Relaxed surfaces of BiZnCdPO6 (Pnma)

Miller indices refer to the conventional cell with roughly a = 12.0 Å, b = 5.3 Å, c = 8.2 Å. A slab's termination, or an adsorbate's site, needn't be the most stable one. Unless it was free, the lattice is the bulk crystal's, which may come from another functional.

A (301) slab (12 Bi, 12 Cd, 72 O, 12 P and 12 Zn atoms), relaxed in PBEsol with the first 44 atoms held:
120
Lattice="5.3488 0 0 0 27.3273 0 0 0 25.2956" pbc="T T F"
Cd 1.337 0.149 10.669
O 4.012 6.691 10.814
O 1.337 17.534 10.897
Cd 4.012 24.076 11.043
O 4.012 19.249 11.309
Zn 4.012 9.867 11.358
Bi 4.012 2.442 11.529
O 4.012 21.789 11.512
Bi 4.012 16.483 11.713
O 0.039 14.696 11.86
O 2.635 14.696 11.86
O 0.057 11.25 12.122
O 2.617 11.25 12.122
O 2.714 0.833 12.269
O 5.309 0.833 12.269
P 4.012 6.903 12.329
Cd 4.012 13.014 12.309
P 4.012 20.466 12.28
O 0.057 25.312 12.316
O 2.617 25.312 12.316
Zn 1.337 4.824 12.363
O 1.337 23.171 12.608
O 4.012 8.419 12.688
Zn 4.012 26.766 12.933
O 0.039 3.429 13.026
O 2.635 3.429 13.026
O 2.731 6.278 12.98
O 5.292 6.278 12.98
P 1.337 11.123 13.016
Cd 1.337 18.575 12.987
P 1.337 24.686 12.967
O 2.731 20.34 13.174
O 5.292 20.34 13.174
O 2.714 16.893 13.436
O 5.309 16.893 13.436
Bi 1.337 15.106 13.583
Bi 1.337 1.82 13.766
O 1.337 9.801 13.783
Zn 1.337 21.722 13.937
O 1.337 12.341 13.987
Cd 1.337 7.513 14.253
O 4.012 14.056 14.399
O 1.337 24.898 14.481
Cd 4.012 4.113 14.627
O 4.012 26.417 7.257
O 4.012 14.238 7.809
O 4.012 11.707 7.884
Bi 4.012 22.33 7.987
Bi 4.012 9.139 8.072
O 0.016 7.419 8.226
O 2.658 7.419 8.226
Cd 4.012 16.2 8.313
Zn 4.012 2.619 8.357
O 0.062 3.912 8.441
O 2.613 3.912 8.441
Cd 4.012 5.822 8.691
P 4.012 12.973 8.707
O 0.027 17.884 8.734
O 2.648 17.884 8.734
O 2.717 20.804 8.673
O 5.306 20.804 8.673
P 4.012 26.745 8.7
O 1.337 15.797 9.03
O 4.012 0.959 9.092
Zn 1.337 24.812 9.128
Zn 4.012 19.403 9.287
P 1.337 3.749 9.357
P 1.337 17.312 9.383
O 0.039 23.379 9.404
O 2.635 23.379 9.404
O 2.738 26.211 9.483
O 5.285 26.211 9.483
O 2.749 13.009 9.659
O 5.274 13.009 9.659
O 2.706 9.582 9.816
O 5.317 9.582 9.816
Cd 1.337 11.287 9.756
Bi 1.337 7.768 9.863
O 1.337 2.381 10.038
Bi 1.337 21.647 10.103
Zn 1.337 14.341 10.325
O 1.337 4.895 10.38
O 4.012 26.694 14.915
Zn 4.012 17.249 14.97
Bi 4.012 9.942 15.192
O 4.012 1.882 15.257
Bi 4.012 23.821 15.432
Cd 4.012 20.302 15.54
O 0.031 22.007 15.479
O 2.643 22.007 15.479
O 0.075 18.581 15.637
O 2.6 18.581 15.637
O 0.064 5.378 15.813
O 2.61 5.378 15.813
P 4.012 0.513 15.939
O 2.714 8.21 15.892
O 5.31 8.21 15.892
P 4.012 14.277 15.912
Zn 1.337 12.187 16.008
O 1.337 3.303 16.203
Zn 4.012 6.777 16.168
O 4.012 15.793 16.265
P 1.337 4.844 16.596
O 0.042 10.786 16.623
O 2.632 10.786 16.623
O 2.701 13.705 16.562
O 5.322 13.705 16.562
P 1.337 18.617 16.589
Cd 1.337 25.767 16.604
O 2.736 0.35 16.855
O 5.287 0.35 16.855
Zn 1.337 1.644 16.938
Cd 1.337 15.39 16.982
O 2.691 24.171 17.069
O 5.333 24.171 17.069
Bi 1.337 22.451 17.223
Bi 1.337 9.26 17.309
O 1.337 19.883 17.412
O 1.337 17.351 17.487
O 1.337 5.172 18.038

A (212) slab (16 Bi, 16 Cd, 96 O, 16 P and 16 Zn atoms), relaxed in PBEsol with the first 74 atoms held:
160
Lattice="13.473 0 0 -4.9792 13.6129 0 0 0 26.3945" pbc="T T F"
O 0.552 1.992 10.941
O 9.412 5.358 10.92
O 2.014 7.317 10.969
Cd 2.674 1.234 11.071
O 5.758 6.682 11.182
O 7.192 11.996 11.23
O -1.668 8.631 11.25
O 6.526 9.537 11.298
O 9.696 9.994 11.253
P 6.007 10.975 11.31
O 8.31 0.299 11.358
P 8.565 4.127 11.388
Bi 6.279 1.287 11.454
Cd -1.94 5.661 11.628
Zn 0.398 8.366 11.567
Zn -4.215 11.875 11.624
Bi 4.045 7.934 11.747
Bi 1.666 5.311 11.791
Zn 9.927 1.37 11.914
Cd 7.651 7.584 11.91
Zn 5.314 4.879 11.971
Bi -0.568 11.958 12.084
P -0.295 2.27 12.228
O -0.814 3.708 12.24
P -2.853 9.119 12.15
O -2.599 12.946 12.18
O 11.992 1.249 12.308
O 9.488 3.251 12.285
O 7.379 4.614 12.288
O -0.046 6.563 12.356
Cd 3.038 12.011 12.466
O 3.697 5.928 12.569
O 9.772 7.887 12.618
O 5.159 11.253 12.597
O 1.145 13.112 12.828
O 0.836 9.699 12.943
O 3.799 1.782 13.043
O -2.334 9.91 13.352
O 0.629 1.993 13.451
O 8.813 12.192 13.566
O 9.778 0.439 13.797
O 5.165 3.805 13.777
O 11.241 5.763 13.826
Cd 6.92 13.293 13.928
O 1.511 5.129 14.039
O 7.558 7.077 14.107
O 5.449 8.441 14.11
O 2.945 10.443 14.086
P 4.318 2.573 14.244
O 2.279 7.983 14.155
P 1.76 9.422 14.166
O -0.916 12.358 14.214
Bi -2.947 13.347 14.31
Zn 9.624 6.812 14.423
Cd 7.287 4.107 14.485
Zn 5.011 10.321 14.481
Bi 10.892 3.757 14.648
Bi -0.202 6.381 14.603
Zn 1.067 3.326 14.828
Cd 3.404 6.031 14.766
Zn 0.7 13.43 14.77
Bi 8.658 10.405 14.941
P 6.373 7.565 15.007
O 6.627 11.393 15.037
P 8.931 0.716 15.085
O 5.242 1.697 15.142
O 8.412 2.155 15.096
O 3.132 3.061 15.144
O 9.18 5.009 15.212
O 2.766 13.308 15.165
Cd -1.209 10.458 15.323
O -0.55 4.375 15.425
O 5.525 6.334 15.474
O 0.912 9.699 15.454
O -1.342 4.793 7.506
O -4.519 12.509 7.735
O 8.887 1.802 7.915
O 0.122 6.91 8.04
O 4.919 3.378 8.141
O -2.032 13.314 8.194
Cd 6.918 2.7 8.302
O 10.114 8.377 8.312
O 6.272 8.98 8.254
O 12.605 1.981 8.43
O 2.684 10.125 8.426
O 0.584 11.536 8.378
P -0.676 5.667 8.533
P -3.254 12.464 8.602
Bi 10.692 2.799 8.748
Cd 2.134 7.091 8.806
O -2.818 10.986 8.843
Bi 5.975 6.987 8.942
Cd -1.461 9.221 8.93
Zn 4.568 9.797 8.851
Zn -0.202 13.208 8.88
Bi 8.513 9.595 8.989
Zn 0.652 2.97 9.135
O 3.52 5.24 9.167
Bi 3.658 13.549 9.197
O 6.557 0.75 9.265
O 2.679 2.831 9.35
P 3.954 3.769 9.294
P 1.488 10.645 9.261
Cd 12.59 0.033 9.445
Zn 9.819 6.77 9.353
O 0.308 4.857 9.47
O -1.81 6.212 9.528
O 4.106 7.952 9.455
O 8.063 7.539 9.734
O 0.569 9.413 9.7
O 10.517 0.976 9.942
O -3.802 13.032 10.001
O 5.076 11.243 10.084
O 8.046 3.34 10.186
O 1.956 11.401 10.521
O 4.552 0.152 10.747
O 4.715 3.535 10.655
O -3.087 11.539 15.648
O 10.223 8.157 15.74
O 12.982 0.291 15.874
O 6.892 8.352 16.208
O 9.862 0.449 16.31
O 0.287 12.273 16.394
O 4.42 10.715 16.453
O 0.895 2.278 16.694
O 6.874 4.152 16.661
O 10.832 3.739 16.94
O 3.275 5.48 16.867
O 1.157 6.835 16.924
Cd 2.348 11.659 16.95
Zn 5.119 4.922 17.042
O -1.215 8.861 17.045
P -0.024 1.046 17.134
P -2.49 7.922 17.101
O 8.38 10.942 17.13
O -2.056 6.452 17.228
Bi 6.301 11.755 17.198
Zn 0.813 8.722 17.26
Bi 6.424 2.097 17.405
Zn 10.37 1.895 17.543
Cd 2.925 2.47 17.464
Bi 8.962 4.704 17.453
Zn -3.313 12.097 17.515
O 4.283 0.705 17.551
Cd -0.669 4.6 17.589
Bi 4.246 8.893 17.647
P -0.26 12.841 17.792
P 2.14 6.025 17.861
O 0.88 0.155 18.017
O 12.254 1.567 17.969
O 2.333 9.711 17.964
O 8.666 2.712 18.14
O 4.823 3.315 18.083
Cd 8.02 8.992 18.092
O -1.482 11.991 18.201
O 10.019 8.314 18.253
O 1.343 4.782 18.354
O 6.051 9.89 18.48
O 1.004 12.795 18.66
O 2.806 6.899 18.889

A (210) slab (12 Bi, 12 Cd, 72 O, 12 P and 12 Zn atoms), relaxed in PBEsol:
120
Lattice="8.1905 0 0 0 16.0454 0 0 0 26.5" pbc="T T F"
O 5.332 4.515 7.46
O 6.954 12.538 7.46
Zn 6.125 6.152 7.835
O 3.531 7.158 7.795
Zn 6.161 14.175 7.835
O 0.564 15.181 7.795
Cd 6.958 3.195 8.069
Cd 5.327 11.218 8.069
O 7.876 5.327 8.353
O 5.872 7.916 8.397
O 4.41 13.349 8.353
O 6.414 15.939 8.397
O 0.072 1.595 8.569
O 4.024 9.618 8.569
P 7.982 0.06 8.684
P 4.304 8.082 8.684
O 2.832 2.674 8.896
O 1.263 10.696 8.896
Bi 3.916 4.417 9.164
Bi 0.18 12.44 9.164
Bi 4.218 0.991 9.52
Bi 8.068 9.014 9.52
O 5.417 2.884 9.634
O 6.869 10.906 9.634
P 0.062 5.378 9.879
P 4.033 13.401 9.879
O 1.572 5.673 10.003
O 2.523 13.695 10.003
O 4.057 7.716 10.205
O 0.039 15.739 10.205
Cd 1.301 2.387 10.524
O 7.973 3.947 10.465
Cd 2.795 10.41 10.524
O 4.312 11.97 10.465
O 7.392 6.41 10.611
O 4.894 14.433 10.611
O 2.631 0.766 11.068
O 1.464 8.789 11.068
Zn 2.373 6.981 11.218
Zn 1.723 15.003 11.218
O 5.297 1.073 11.432
Zn 6.326 2.822 11.398
O 6.989 9.096 11.432
Zn 5.96 10.845 11.398
O 3.302 3.597 11.779
Cd 5.559 7.439 11.79
O 0.794 11.62 11.779
Cd 6.727 15.462 11.79
O 7.884 1.917 12.297
O 3.87 6.02 12.325
O 4.402 9.94 12.297
O 0.225 14.043 12.325
O 5.648 4.267 12.517
O 6.638 12.29 12.517
P 4.117 4.519 12.687
P 8.169 12.541 12.687
O 1.305 6.954 12.945
O 2.79 14.977 12.945
Bi 3.774 0.854 13.017
Bi 0.321 8.877 13.017
Bi 7.87 5.383 13.483
Bi 4.416 13.406 13.483
O 6.885 7.307 13.555
O 5.401 15.329 13.555
P 0.022 1.719 13.813
P 4.073 9.742 13.813
O 1.552 1.97 13.983
O 2.543 9.993 13.983
O 7.965 0.217 14.175
O 3.788 4.32 14.203
O 4.32 8.24 14.175
O 0.307 12.343 14.203
O 7.397 2.641 14.721
Cd 2.632 6.822 14.71
O 4.889 10.663 14.721
Cd 1.463 14.844 14.71
Zn 2.231 3.415 15.102
O 1.202 5.165 15.068
Zn 1.865 11.438 15.102
O 2.893 13.188 15.068
Zn 5.818 7.28 15.282
Zn 6.468 15.303 15.282
O 6.727 5.472 15.432
O 5.559 13.495 15.432
O 0.799 7.851 15.889
O 3.297 15.873 15.889
O 3.878 2.291 16.035
Cd 5.396 3.851 15.976
O 0.217 10.314 16.035
Cd 6.89 11.873 15.976
O 4.134 6.544 16.295
O 8.152 14.567 16.295
O 5.667 0.565 16.497
O 6.618 8.588 16.497
P 4.158 0.86 16.621
P 8.128 8.883 16.621
O 1.321 3.354 16.866
O 2.774 11.377 16.866
Bi 0.122 5.247 16.98
Bi 3.973 13.269 16.98
Bi 8.011 1.821 17.336
Bi 4.275 9.843 17.336
O 6.928 3.564 17.604
O 5.358 11.587 17.604
P 3.887 6.178 17.816
P 0.209 14.201 17.816
O 4.167 4.643 17.931
O 8.119 12.665 17.931
O 3.781 0.911 18.147
O 2.319 6.344 18.103
O 0.314 8.934 18.147
O 1.776 14.367 18.103
Cd 2.863 3.043 18.431
Cd 1.232 11.065 18.431
Zn 2.03 0.085 18.665
O 4.659 7.102 18.705
Zn 2.065 8.108 18.665
O 7.626 15.125 18.705
O 1.237 1.722 19.04
O 2.859 9.745 19.04

A (101) slab (8 Bi, 8 Cd, 48 O, 8 P and 8 Zn atoms), relaxed in PBEsol with the first 32 atoms held:
80
Lattice="5.3488 0 0 0 14.4949 0 0 0 27.5063" pbc="T T F"
O 0.039 5.569 11.345
O 2.635 5.569 11.345
Zn 1.337 7.109 11.458
O 2.714 12.441 11.602
O 5.309 12.441 11.602
Cd 1.337 14.125 12.044
P 4.012 1.623 12.365
O 4.012 3.152 12.352
P 4.012 8.933 12.457
O 2.731 8.068 12.713
O 5.292 8.068 12.713
O 2.731 1.071 13.079
O 5.292 1.071 13.079
Cd 4.012 5.372 13.075
Zn 4.012 11.99 13.08
O 4.012 10.073 13.519
O 1.337 3.811 13.988
Zn 1.337 1.895 14.427
Cd 1.337 8.512 14.431
O 0.057 12.813 14.427
O 2.617 12.813 14.427
O 0.057 5.817 14.793
O 2.617 5.817 14.793
P 1.337 4.951 15.049
P 1.337 12.262 15.141
O 1.337 10.733 15.154
Cd 4.012 14.255 15.462
O 0.039 1.444 15.904
O 2.635 1.444 15.904
Zn 4.012 6.775 16.048
O 2.714 8.315 16.161
O 5.309 8.315 16.161
O 1.337 13.774 7.139
O 0.061 8.121 7.76
O 2.613 8.121 7.76
Cd 1.337 3.355 7.895
O 0.101 1.358 7.975
O 2.574 1.358 7.975
Zn 1.337 12.178 8.081
P 1.337 0.43 8.193
P 1.337 7.646 8.457
O 1.337 6.095 8.63
Cd 4.012 9.447 8.686
O 0.009 11.27 9.118
O 2.665 11.27 9.118
Zn 4.012 2.083 9.249
O 2.753 3.684 9.45
O 5.27 3.684 9.45
Bi 4.012 5.506 9.562
O 1.337 14.251 9.596
O 1.337 8.29 9.935
Bi 4.012 12.931 9.937
Bi 1.337 10.717 10.826
O 4.012 1.032 10.92
O 4.012 9.528 11.046
Bi 1.337 3.824 11.221
Bi 4.012 10.061 16.285
O 1.337 4.356 16.46
O 1.337 12.852 16.586
Bi 4.012 3.168 16.68
Bi 1.337 0.953 17.569
O 4.012 5.595 17.571
Bi 1.337 8.378 17.944
O 4.012 14.129 17.91
O 0.079 10.201 18.056
O 2.596 10.201 18.056
Zn 1.337 11.801 18.258
O 2.684 2.615 18.388
O 5.339 2.615 18.388
Cd 1.337 4.437 18.82
O 4.012 7.79 18.876
P 4.012 6.239 19.05
P 4.012 13.454 19.313
Zn 4.012 1.707 19.425
O 2.775 12.527 19.532
O 5.248 12.527 19.532
Cd 4.012 10.53 19.612
O 2.736 5.763 19.746
O 5.288 5.763 19.746
O 4.012 0.111 20.367

A (101) slab (16 Bi, 16 Cd, 96 O, 16 P and 16 Zn atoms), relaxed in PBEsol with the first 64 atoms held:
160
Lattice="5.3488 0 0 0 28.9898 0 0 0 27.5063" pbc="T T F"
O 0.039 5.569 11.345
O 2.635 5.569 11.345
O 0.039 20.064 11.345
O 2.635 20.064 11.345
Zn 1.337 7.109 11.458
Zn 1.337 21.604 11.458
O 2.714 12.441 11.602
O 5.309 12.441 11.602
O 2.714 26.936 11.602
O 5.309 26.936 11.602
Cd 1.337 14.125 12.044
Cd 1.337 28.62 12.044
P 4.012 1.623 12.365
O 4.012 3.152 12.352
P 4.012 16.118 12.365
O 4.012 17.647 12.352
P 4.012 8.933 12.457
P 4.012 23.428 12.457
O 2.731 8.068 12.713
O 5.292 8.068 12.713
O 2.731 22.563 12.713
O 5.292 22.563 12.713
O 2.731 1.071 13.079
O 5.292 1.071 13.079
Cd 4.012 5.372 13.075
Zn 4.012 11.99 13.08
O 2.731 15.566 13.079
O 5.292 15.566 13.079
Cd 4.012 19.867 13.075
Zn 4.012 26.485 13.08
O 4.012 10.073 13.519
O 4.012 24.568 13.519
O 1.337 3.811 13.988
O 1.337 18.306 13.988
Zn 1.337 1.895 14.427
Cd 1.337 8.512 14.431
O 0.057 12.813 14.427
O 2.617 12.813 14.427
Zn 1.337 16.39 14.427
Cd 1.337 23.007 14.431
O 0.057 27.308 14.427
O 2.617 27.308 14.427
O 0.057 5.817 14.793
O 2.617 5.817 14.793
O 0.057 20.311 14.793
O 2.617 20.311 14.793
P 1.337 4.951 15.049
P 1.337 19.446 15.049
P 1.337 12.262 15.141
P 1.337 26.757 15.141
O 1.337 10.733 15.154
O 1.337 25.227 15.154
Cd 4.012 14.255 15.462
Cd 4.012 28.75 15.462
O 0.039 1.444 15.904
O 2.635 1.444 15.904
O 0.039 15.939 15.904
O 2.635 15.939 15.904
Zn 4.012 6.775 16.048
Zn 4.012 21.27 16.048
O 2.714 8.315 16.161
O 5.309 8.315 16.161
O 2.714 22.81 16.161
O 5.309 22.81 16.161
O 1.367 13.699 7.148
O 1.307 28.194 7.148
O 0.582 8.695 7.571
O 2.092 23.19 7.571
Cd 1.331 3.22 7.877
Cd 1.343 17.715 7.877
O 0.089 1.284 7.994
O 2.572 1.267 7.977
O 0.103 15.762 7.977
O 2.585 15.779 7.994
Zn 1.397 12.078 8.051
Zn 1.278 26.573 8.051
P 1.327 0.35 8.206
O 2.904 7.771 8.212
P 1.348 14.845 8.206
O 5.119 22.266 8.212
O 0.902 6.276 8.476
P 1.373 7.752 8.484
O 1.772 20.771 8.476
P 1.301 22.247 8.484
Cd 4.172 9.442 8.69
Cd 3.851 23.937 8.69
O 2.714 11.206 9.117
O 0.048 11.292 9.15
O 5.309 25.701 9.117
O 2.626 25.787 9.15
Zn 3.998 2.084 9.25
Zn 4.025 16.579 9.25
O 2.741 3.686 9.391
O 5.288 3.674 9.423
O 2.735 18.169 9.423
O 5.282 18.18 9.391
Bi 4.096 5.527 9.534
Bi 3.927 20.022 9.534
O 1.34 14.19 9.612
O 1.334 28.685 9.612
Bi 4.032 12.921 9.932
Bi 3.991 27.416 9.932
O 1.14 8.319 9.965
O 1.534 22.814 9.965
O 4.008 1.034 10.919
Bi 1.376 10.726 10.853
O 4.015 15.529 10.919
Bi 1.298 25.221 10.853
O 3.985 9.531 11.05
O 4.038 24.026 11.05
Bi 1.373 3.825 11.203
Bi 1.301 18.32 11.203
Bi 3.975 10.06 16.303
Bi 4.048 24.554 16.303
O 1.363 4.353 16.457
O 1.311 18.848 16.457
O 1.341 12.851 16.588
O 1.333 27.346 16.588
Bi 3.972 3.159 16.653
Bi 4.051 17.653 16.653
O 4.209 5.565 17.541
O 3.815 20.06 17.541
Bi 1.317 0.963 17.575
Bi 1.357 15.458 17.575
O 4.014 14.189 17.894
O 4.009 28.684 17.894
Bi 1.252 8.357 17.973
Bi 1.422 22.852 17.973
O 0.061 10.211 18.083
O 2.607 10.199 18.115
O 0.067 24.694 18.115
O 2.613 24.706 18.083
Zn 1.35 11.801 18.256
Zn 1.324 26.296 18.256
O 5.301 2.593 18.356
O 2.634 2.679 18.389
O 2.722 17.088 18.356
O 0.04 17.174 18.389
Cd 1.177 4.443 18.817
Cd 1.497 18.938 18.817
P 3.976 6.132 19.022
O 4.446 7.609 19.03
P 4.048 20.627 19.022
O 3.577 22.104 19.03
O 2.445 6.113 19.294
P 4.022 13.534 19.301
O 0.229 20.608 19.294
P 4.001 28.029 19.301
Zn 3.952 1.806 19.455
O 2.777 12.618 19.529
O 5.259 12.6 19.512
Zn 4.071 16.301 19.455
O 2.764 27.095 19.512
O 5.246 27.112 19.529
Cd 4.017 10.664 19.63
Cd 4.006 25.159 19.63
O 4.766 5.189 19.935
O 3.257 19.684 19.935
O 3.981 0.185 20.358
O 4.042 14.68 20.358
